Tetragonal Cs2BaF4 from first principles

This crystal was derived from Cs2SrF4 (I4/mmm; itself a constructed crystal) by replacing Sr by Ba.

Method
The geometry is from r2SCAN (VASP, 520 eV cutoff) under symmetry constraints. Single-point runs followed with the hybrid HSE06 (VASP). Values from PBEsol (Quantum ESPRESSO) and the machine-learned potential SevenNet-l3i5 follow a separate relaxation.

Computing times, on virtual CPUs of a shared Intel Xeon server
Method | k-points | One run
r2SCAN (VASP) | 6×6×6 | not given
r2SCAN (GPAW) | 6×6×6 | 11 min on 8 CPUs
PBEsol (Quantum ESPRESSO) | 6×6×6 | not given
r2SCAN+D4 (VASP) | 6×6×6 | not given
mBEEF (VASP) | 6×6×6 | not given
RS-DDH (VASP) | 3×3×3 | not given
HSE06 (VASP) | 6×6×6 | not given
SevenNet-l3i5 | n/a | under 1 s on 1 CPU
One run is the wall time to compute the 7-atom cell from scratch, at fixed geometry with those k-points, plus any analysis of its bands, orbitals and charges, which differs between methods. HSE06 (VASP) takes its exact exchange from every second k-point along each axis. One run of RS-DDH (VASP) leaves out the run for its permittivity.

A machine-learned potential finds that this structure, once disturbed, distorts and gains at least 25 meV per atom.

Structure
Tetragonal, I4/mmm (No. 139), with a = 5.030 Å, c = 15.013 Å
F 4c (0, 1/2, 0), 4e (0, 0, 0.1696)
Ba 2a (0, 0, 0)
Cs 4e (0, 0, 0.3545)

Ba has 6 F at 2.52 to 2.55 Å.

Properties
Band gap (eV): r2SCAN gives 5.83, HSE06 gives 7.00, PBEsol gives 5.13
Formation energy (eV/atom): r2SCAN gives −3.369, PBEsol gives −3.115
Volume per atom (Å³): r2SCAN gives 27.14, PBEsol gives 26.81, SevenNet-l3i5 gives 28.86
Harmonic-mean electron mass (m_e): r2SCAN gives 0.501, PBEsol gives 0.484
Highest TO phonon at Γ (cm⁻¹): PBEsol gives 322, SevenNet-l3i5 gives 293

In r2SCAN the gap is nearly direct; the valence edge is mainly F p; the conduction edge is mainly Cs s and F s. The hybrid RS-DDH in the program VASP disagrees on the band gap, giving 9.41 eV.

Stability
At 0 K, PBEsol finds it unstable, with imaginary vibration at the zone centre (down to 65i cm⁻¹).